Relaxed structures: amorphous Si65K16Ge10Mg9 oxide

A learned potential made each cell by melting and quenching, and DFT then relaxed it at 0 K.

A cell of the glass, with its volume free (Ge4K6Mg3O62Si24), relaxed in r2SCAN+rVV10:
99
Lattice="11.4146 0 0 0 11.4146 0 0 0 11.4146" pbc="T T T"
Si 6.565 6.168 0.008
O 0.913 5.133 0.244
O 8.284 3.013 0.667
O 9.791 0.855 0.762
O 9.683 5.234 0.838
O 6.267 7.614 0.761
K 5.511 2.822 0.913
O 2.715 9.12 1.17
Si 2.015 1.958 1.333
O 7.063 5.218 1.293
Si 8.438 4.433 1.494
O 0.885 0.841 1.654
Si 1.437 4.929 1.772
O 2.735 5.869 1.89
O 3.378 1.381 2.011
Si 10.734 0.995 2.064
O 1.807 3.379 2.063
Si 6.188 7.931 2.362
O 10.602 2.484 2.634
O 5.609 9.38 2.615
Si 2.31 9.247 2.712
O 0.272 5.219 2.907
O 0.699 9.336 2.868
O 7.708 7.779 3.007
O 8.858 4.444 3.081
O 5.271 6.735 3.065
O 10.301 11.254 3.095
Ge 3.564 6.469 3.322
O 6.632 2.534 3.439
Ge 10.514 4.008 3.442
O 3.023 10.516 3.384
Si 3.396 0.662 3.468
O 2.787 8.016 3.628
Si 11.055 10.054 3.864
O 4.876 0.649 4.07
Mg 5.587 10.217 4.323
O 10.051 8.9 4.377
O 2.242 1.272 4.455
K 6.706 4.947 4.526
Ge 8.328 8.483 4.502
Si 5.917 1.913 4.706
O 3.178 5.553 4.681
O 7.407 9.815 5.044
O 10.805 3.693 5.099
O 0.498 10.662 5.103
O 4.905 2.96 5.42
K 0.924 7.253 5.442
Si 1.516 0.396 5.641
O 8.269 7.129 5.589
Mg 3.494 4.071 5.767
O 6.669 1.079 5.862
O 5.001 9.865 6.192
O 0.693 1.489 6.477
O 2.631 11.093 6.536
Si 11.024 4.358 6.554
O 10.215 5.743 6.615
O 1.207 4.693 6.736
Mg 6.845 10.797 6.688
Si 8.652 6.243 6.905
O 7.572 5.129 7.14
Si 3.74 10.08 7.147
O 2.909 8.664 7.446
O 3.663 4.734 7.566
O 9.856 0.766 7.681
Si 11.131 1.733 7.742
O 10.607 3.268 7.662
K 6.174 2.901 7.974
Si 2.186 4.969 8.068
O 8.837 7.291 8.171
K 5.49 6.513 8.253
O 7.673 10.789 8.408
O 1.846 6.498 8.511
O 4.3 10.67 8.547
Si 1.992 8.094 8.672
O 0.502 8.785 8.661
Si 8.977 0.108 8.888
O 3.244 1.615 8.994
O 0.614 1.504 9.076
O 1.726 3.887 9.194
Si 1.923 2.322 9.597
O 10.285 5.629 9.591
O 10.042 10.549 9.64
Si 4.044 0.358 9.744
Si 9.219 6.887 9.692
O 8.624 1.351 9.941
Si 10.988 9.3 9.934
O 2.711 8.454 10.072
O 10.015 8.101 10.42
O 5.322 0.838 10.501
O 7.887 6.529 10.498
O 5.447 5.47 10.597
O 2.93 11.018 10.726
O 10.568 3.012 10.798
Ge 10.776 4.738 10.993
Si 2.258 9.615 11.124
O 0.633 9.709 11.092
Si 9.301 2.067 11.217
O 2.106 2.268 11.194
K 6.778 10.292 11.331

A cell of the glass, with its volume free (Ge3K6Mg4O63Si25), relaxed in r2SCAN+rVV10:
101
Lattice="11.3466 0 0 0 11.3466 0 0 0 11.3466" pbc="T T T"
O 9.456 2.966 0.229
O 2.107 8.678 0.214
O 7.358 6.384 0.379
Si 3.824 5.412 0.498
O 2.077 11.254 0.452
Mg 10.761 5.446 0.58
Si 1.029 0.995 1.018
O 3.286 3.946 1.034
O 8.539 10.399 1.302
O 0.646 4.32 1.465
Si 8.575 2.899 1.602
O 7.579 4.124 1.603
O 7.698 1.502 1.657
O 4.412 6.279 1.656
O 1.947 2.035 1.817
Si 7.932 5.782 1.82
K 4.778 1.581 1.861
O 9.5 5.984 1.859
O 11.083 0.69 1.956
Si 1.975 3.686 1.98
Si 8.004 0.09 2.446
K 11.04 8.272 2.395
O 9.594 2.792 2.852
O 7.125 6.207 3.096
Si 10.39 1.417 3.231
O 6.625 11.089 3.227
Mg 5.281 5.813 3.255
O 1.376 10.199 3.284
O 2.419 4.013 3.532
O 9.167 0.353 3.591
O 5.102 3.844 3.593
O 4.316 9.853 3.574
Si 5.775 10.086 4.217
Si 3.752 3.476 4.317
Ge 2.663 9.781 4.254
O 0.057 1.902 4.367
O 6.705 8.786 4.355
O 3.491 1.844 4.493
O 2.522 8.139 5.026
O 5.297 6.595 5.099
K 7.517 4.402 5.205
O 11.124 7.595 5.275
Si 6.58 7.542 5.437
O 5.599 10.742 5.736
O 7.983 6.91 5.787
O 2.888 10.731 5.795
Ge 2.848 1.09 5.945
Si 0.168 2.51 5.872
O 3.809 4.082 5.853
Si 1.197 7.754 5.935
O 0.624 4.062 6.107
Mg 9.513 7.905 6.277
K 8.103 0.264 6.492
O 10.042 2.357 6.505
O 1.264 1.547 6.558
O 1.865 6.346 6.612
Mg 4.031 6.977 6.574
O 5.986 8.284 6.828
O 1.085 8.895 7.125
Ge 5.141 9.757 7.177
O 3.801 1.793 7.254
Si 3.839 3.422 7.332
Si 1.314 4.95 7.296
O 8.837 9.36 7.499
O 9.361 4.675 7.628
O 3.633 8.873 7.56
O 7.779 2.484 7.749
Si 9.233 3.028 7.783
O 2.471 4.047 7.997
O 4.507 6.258 8.245
O 5.055 3.724 8.328
O 9.975 7.295 8.258
Si 2.174 8.977 8.322
O 0.312 5.292 8.532
O 5.507 10.772 8.509
Si 10.101 5.709 8.645
Si 8.958 8.546 8.852
O 10.157 2.622 9.101
Si 5.244 5.187 9.097
O 1.926 7.656 9.194
O 6.872 5.266 9.294
O 7.724 7.668 9.435
O 2.135 10.241 9.352
K 2.882 2.418 10.122
K 6.864 2.706 10.127
O 9.332 5.583 10.098
Si 7.776 6.247 10.201
O 9.358 9.43 10.189
Si 5.414 10.984 10.156
Si 10.148 1.907 10.54
O 9.18 0.613 10.562
O 5.041 1.098 10.597
O 4.788 4.902 10.625
O 6.929 10.53 10.618
Si 1.618 7.318 10.764
O 4.295 9.967 10.812
Si 2.677 10.032 10.915
O 0.332 1.593 10.986
Si 8.487 10.547 10.995
O 2.554 6.067 11.099
O 0.113 7.02 11.121

A cell of the glass, with its volume free (Ge4K6Mg3O62Si24), relaxed in r2SCAN+rVV10:
99
Lattice="11.5615 0 0 0 11.5615 0 0 0 11.5615" pbc="T T T"
Si 0.761 10.535 0.004
O 6.137 0.069 0.141
Si 10.711 4.654 0.087
Si 6.096 6.362 0.197
Si 3.208 8.708 0.23
O 2.99 7.082 0.384
Ge 7.327 1.357 0.64
O 10.853 10.203 0.634
O 11.292 6.023 0.697
O 1.535 0.12 0.818
O 6.276 7.831 0.767
O 6.497 2.876 0.899
O 2.201 2.618 1.084
O 9.942 3.821 1.26
Mg 5.739 9.632 1.266
O 5.73 5.322 1.459
O 3.861 9.396 1.493
Si 1.583 1.321 1.856
O 8.041 0.911 2.133
Si 6.454 3.996 2.07
Si 10.515 9.693 2.149
O 10.366 8.088 2.177
O 0.079 1.676 2.369
Ge 11.336 6.627 2.366
K 3.14 4.971 2.497
O 7.899 4.379 2.702
O 9.13 10.238 2.727
Si 9.501 4.199 2.77
O 6.586 10.253 2.82
O 1.284 6.644 3.086
K 7.887 7.603 3.109
O 0.19 10.229 3.057
O 2.493 0.984 3.158
O 10.099 5.63 3.231
Si 7.85 11.176 3.193
O 5.602 3.505 3.364
K 2.453 8.775 3.751
Si 11.093 1.873 3.889
O 10.01 3.078 3.856
O 10.529 0.493 4.515
Si 11.388 10.637 4.638
O 7.768 0.113 4.693
Si 2.02 1.012 4.735
O 0.871 2.199 4.805
Si 6.056 3.811 4.932
O 6.114 5.481 4.939
O 1.343 11.137 5.118
K 5.354 10.543 5.177
O 10.723 9.366 5.259
O 4.816 7.827 5.446
O 7.406 3.195 5.471
O 3.318 1.232 5.608
O 4.744 3.422 5.812
Si 5.84 6.608 6.025
Mg 7.556 1.352 6.183
Si 4.446 1.987 6.534
O 5.697 1.037 6.641
O 7.212 7.246 6.569
K 9.467 4.292 6.795
O 2.411 7.583 6.757
Si 3.985 7.697 6.907
Mg 10.524 8.783 7.073
O 4.813 6.314 7.281
O 11.229 10.474 7.692
O 11.559 7.252 7.784
O 4.427 8.957 7.825
O 8.372 1.601 8.023
O 3.727 2.338 7.958
O 8.837 8.711 8.003
O 2.087 0.049 8.073
Si 7.738 7.605 8.115
Si 1.483 7.58 8.166
O 8.245 6.144 8.649
Si 0.957 10.532 8.576
O 1.691 9.085 8.761
Ge 2.916 1.236 9.013
O 2.373 6.564 9.144
O 6.488 8.022 9.095
Si 5.253 9.054 9.23
Si 7.685 2.143 9.344
O 5.95 10.52 9.348
O 7.641 3.762 9.402
K 9.312 10.867 9.41
O 6.141 1.626 9.559
Si 8.255 5.158 9.929
O 1.868 2.19 9.979
O 0.498 11.047 10.072
Si 5.514 0.285 10.169
O 3.916 0.413 10.21
O 9.787 4.895 10.354
Ge 3.291 6.076 10.541
O 5.041 6.078 10.522
O 4.222 8.886 10.469
O 8.364 1.554 10.779
O 2.912 4.454 11.033
O 0.343 3.74 11.13
Si 1.854 3.249 11.171
O 7.515 5.772 11.209
O 1.693 9.23 11.55

A cell of the glass, with its volume free (Ge4K6Mg3O62Si24), relaxed in r2SCAN+rVV10:
99
Lattice="11.5098 0 0 0 11.5098 0 0 0 11.5098" pbc="T T T"
O 6.629 3.166 0.115
O 8.088 6.381 0.077
O 3.05 6.56 0.226
O 3.895 3.7 0.306
O 10.097 4.699 0.338
O 5.636 5.683 0.584
O 6.471 8.27 0.854
Si 6.808 6.697 1.015
O 1.022 4.361 1.147
O 11.359 6.879 1.074
Si 5.842 9.766 1.224
Si 11.252 5.272 1.366
Si 0.105 8.483 1.356
Mg 3.343 8.13 1.557
O 1.555 8.859 1.836
O 7.127 10.617 1.839
O 4.537 9.676 2.078
O 10.404 8.903 2.384
O 7.155 6.326 2.54
K 2.852 3.435 2.844
O 10.663 4.968 2.894
O 3.633 7.315 3.274
Ge 7.776 10.804 3.432
O 9.479 11.359 3.471
O 1.435 5.908 3.633
K 8.692 2.8 3.863
Ge 10.021 9.618 3.919
Si 7.122 6.295 4.133
K 2.861 9.882 4.104
Si 0.092 5.224 4.202
O 8.254 9.288 4.201
O 6.751 0.475 4.254
Si 2.775 6.561 4.326
O 6.753 4.757 4.66
O 8.61 6.592 4.657
O 6.086 7.335 4.764
O 3.498 5.187 4.887
O 0.422 3.827 5.005
O 11.098 9.423 5.226
O 5.577 9.893 5.226
O 10.971 6.248 5.273
Si 5.837 11.449 5.505
O 4.343 0.596 5.563
O 2.222 7.502 5.59
Si 5.783 8.412 5.913
O 3.216 2.833 6.037
O 9.605 4.151 6.026
Ge 9.259 5.907 6.134
Mg 0.162 7.8 6.181
Si 3.644 4.402 6.285
Si 6.666 4.489 6.292
Si 11.1 3.557 6.443
O 6.97 2.897 6.55
O 4.387 8.006 6.555
Si 3.65 1.461 6.779
O 5.146 4.636 6.796
O 6.622 0.371 6.864
O 7.033 8.618 6.903
O 11.071 2.11 7.024
O 7.669 5.531 7.003
O 9.866 7.195 7.244
Si 2.872 7.829 7.221
K 10.168 11.244 7.157
O 2.668 4.952 7.389
O 2.375 9.426 7.424
O 2.466 0.575 7.47
Si 6.414 1.803 7.627
O 0.092 4.652 7.585
O 1.279 7.063 7.693
O 4.798 1.856 7.86
Si 1.362 5.485 8.177
Si 7.298 9.228 8.398
Si 2.395 10.725 8.401
O 8.177 10.509 8.594
O 3.565 7.25 8.651
Si 9.61 7.576 8.81
O 10.634 8.842 9.01
O 5.79 9.295 9.023
O 7.134 2.098 9.055
O 8.101 7.986 9.166
O 1.009 10.641 9.314
O 3.702 10.83 9.352
K 11.202 3.001 9.681
O 1.533 5.202 9.723
O 5.717 4.337 9.779
O 9.986 6.32 9.761
Si 7.041 3.4 10.036
O 8.458 4.193 9.954
Si 0.333 9.283 10.011
O 1.399 8.14 10.141
Si 4.799 9.896 10.118
Ge 2.974 7.435 10.268
Si 9.115 5.436 10.806
O 3.947 8.782 10.93
K 8.634 10.237 11.142
O 5.687 10.581 11.296
Si 5.319 4.236 11.417
Mg 2.364 4.798 11.402
O 11.19 9.414 11.502

A cell of the glass, with its volume free (Ge4K6Mg4O63Si24), relaxed in r2SCAN+rVV10:
101
Lattice="11.7747 0 0 0 11.7747 0 0 0 11.7747" pbc="T T T"
O 5.777 11.175 0.071
O 0.796 9.049 0.249
O 3.134 10.181 0.243
O 3.84 6.284 0.375
Ge 5.003 9.779 0.525
Si 5.108 5.351 0.816
O 10.159 8.246 0.898
O 3.897 1.419 0.993
Si 11.541 4.351 0.991
O 10.62 5.671 1.07
Mg 2.575 0.069 1.178
O 4.697 3.849 1.17
O 10.53 0.097 1.484
O 1.227 4.697 1.608
O 8.281 6.696 1.699
Si 9.889 6.921 1.79
O 10.902 3.164 1.922
Si 4.179 2.61 2.046
O 5.809 5.989 2.135
O 5.207 9.275 2.23
O 1.226 11.421 2.353
O 7.825 4.28 2.596
Si 7.337 5.845 2.659
Si 11.47 11.608 2.791
O 2.893 3.093 2.9
O 6.259 11.529 2.934
K 1 8.529 3.04
Si 1.882 4.401 3.078
O 5.291 2.203 3.191
O 10.36 7.254 3.27
Si 6.28 9.94 3.322
O 7.713 9.32 3.446
Si 11.195 2.815 3.476
O 10.866 10.402 3.622
O 11.326 1.229 3.711
O 7.858 1.68 3.715
Si 6.333 1.106 3.77
O 2.505 5.636 3.811
Mg 9.56 8.98 3.934
Ge 8.26 3.341 3.991
O 0.673 3.703 3.996
O 7.38 6.298 4.211
K 4.454 7.24 4.277
O 9.957 3.375 4.4
O 5.448 9.873 4.801
O 6.055 0.801 5.359
O 7.46 3.946 5.418
K 10.772 5.888 5.465
K 3.693 3.809 5.624
Si 7 5.545 5.633
O 10.225 8.796 5.723
K 10.038 11.761 5.852
O 5.497 5.634 6.027
Ge 5.918 10.973 6.104
O 8.128 6.142 6.684
O 7.523 10.505 6.674
Si 10.807 8.882 7.17
O 3.833 1.888 7.318
O 0.387 9.772 7.383
O 4.915 11.149 7.5
O 2.366 11.421 7.629
K 6.586 2.678 7.717
O 11.211 7.38 7.68
Si 3.747 0.445 8.006
Si 7.841 6.569 8.233
O 9.709 9.553 8.194
Ge 7.967 9.667 8.179
O 7.234 8.082 8.28
Si 1.035 10.901 8.344
O 11.7 0.321 8.388
O 6.855 5.445 8.82
O 9.159 0.865 8.964
O 10.956 2.816 8.952
Mg 3.383 2.777 9.054
O 9.199 6.484 9.097
Si 10.795 6.719 9.101
O 11.59 5.347 9.172
Si 10.716 1.258 9.286
O 1.715 3.504 9.373
O 4.921 3.773 9.48
O 7.498 10.634 9.517
O 3.758 0.795 9.605
O 4.541 6.43 9.59
Si 0.229 3.862 9.69
Si 5.58 5.167 9.776
O 1.438 10.339 9.837
Si 7.913 0.375 9.998
O 6.702 1.38 9.959
O 11.162 7.77 10.267
O 2.69 8.067 10.474
O 11.066 0.96 10.843
Si 4.051 7.281 10.856
Mg 5.118 0.976 10.994
Si 2.029 9.423 11.03
O 10.436 10.244 11.079
O 11.636 3.83 11.273
O 6.119 5.304 11.331
O 5.176 8.371 11.297
O 8.606 0.283 11.472
Si 11.035 8.816 11.478
Si 10.153 11.714 11.731

A cell of the glass, with its volume free (Ge4K6Mg3O64Si25), relaxed in r2SCAN+rVV10:
102
Lattice="11.3971 0 0 0 11.3971 0 0 0 11.3971" pbc="T T T"
O 10.538 0.905 0.009
O 0.961 7.599 0.055
K 7.685 2.107 0.507
O 10.755 5.31 0.532
O 2.814 2.3 0.628
O 9.797 7.566 0.628
Si 11.084 8.517 0.603
Si 9.082 6.05 0.699
Si 6.145 6.182 0.936
O 3.875 11.355 0.858
Si 3.095 3.839 0.969
O 7.589 6.852 1.058
O 6.182 4.582 1.273
Si 3.652 9.823 1.272
O 1.748 4.716 1.352
Si 11.006 1.179 1.527
Si 0.175 4.319 1.532
O 0.042 2.724 1.588
O 8.82 4.871 1.894
O 5.059 6.774 1.988
O 4.988 9.29 2.023
O 0.765 0.212 2.147
O 11.358 9.014 2.122
O 3.934 3.995 2.361
O 2.471 9.663 2.376
O 9.73 0.975 2.477
Si 5.548 4.131 2.734
Si 0.971 10.113 2.739
O 6.045 2.576 2.89
Si 5.283 8.009 3.029
O 11.118 4.728 3.079
Si 9.495 4.528 3.31
O 7.687 0.785 3.762
O 9.085 3.08 3.863
O 6.617 7.978 3.872
Si 9.2 1.434 3.961
O 5.905 4.998 3.998
K 2.401 5.561 4.027
O 5.08 0.408 4.07
Si 6.289 1.503 4.055
O 4.029 7.813 4.082
O 9.018 5.674 4.358
O 0.728 10.02 4.353
O 10.787 7.801 4.525
K 8.305 9.76 4.675
Mg 6.957 6.347 4.997
O 9.885 0.859 5.244
Si 9.827 6.744 5.307
Si 0.502 8.702 5.299
O 3.262 10.313 5.401
O 1.873 7.838 5.468
Ge 3.465 8.559 5.543
Si 4.559 11.274 5.514
O 6.435 2.083 5.574
O 8.597 7.496 5.952
O 10.884 5.927 6.219
O 5.795 10.426 6.176
O 4.124 1.211 6.371
K 0.795 0.635 6.489
Si 5.412 2.128 6.845
O 0.08 9.144 6.772
O 6.616 5.959 6.923
O 4.325 8.236 7.023
O 5.102 3.669 7.099
Ge 5.559 9.384 7.646
O 11.202 3.77 7.678
Si 10.862 5.371 7.742
K 8.797 0.876 7.844
Si 5.877 4.902 7.847
Mg 8.267 7.347 7.833
O 6.058 1.4 8.126
O 9.218 5.443 8.144
O 6.98 8.718 8.267
Si 11.205 8.98 8.41
O 4.624 5.501 8.691
O 9.897 8.133 8.673
O 10.924 10.564 8.714
O 0.378 6.119 8.768
O 4.815 10.505 8.769
O 6.988 4.252 8.902
O 0.057 1.409 8.966
O 1.336 8.756 9.131
Ge 11.183 3.06 9.32
Si 8.518 4.56 9.343
Si 5.525 0.469 9.412
O 9.365 3.198 9.62
O 4.222 1.274 10.03
O 2.856 6.752 10.106
Ge 0.097 0.013 10.172
Si 4.203 5.831 10.186
O 6.77 0.231 10.341
O 0.855 3.758 10.436
Si 2.127 8.183 10.422
Mg 0.85 5.69 10.548
O 8.533 5.487 10.649
O 1.806 0.183 10.651
K 7.91 9.283 10.734
O 5.498 6.514 10.874
O 3.765 4.558 11.086
O 11.014 9.82 11.094
Si 3.134 0.943 11.186
O 3.187 9.041 11.293
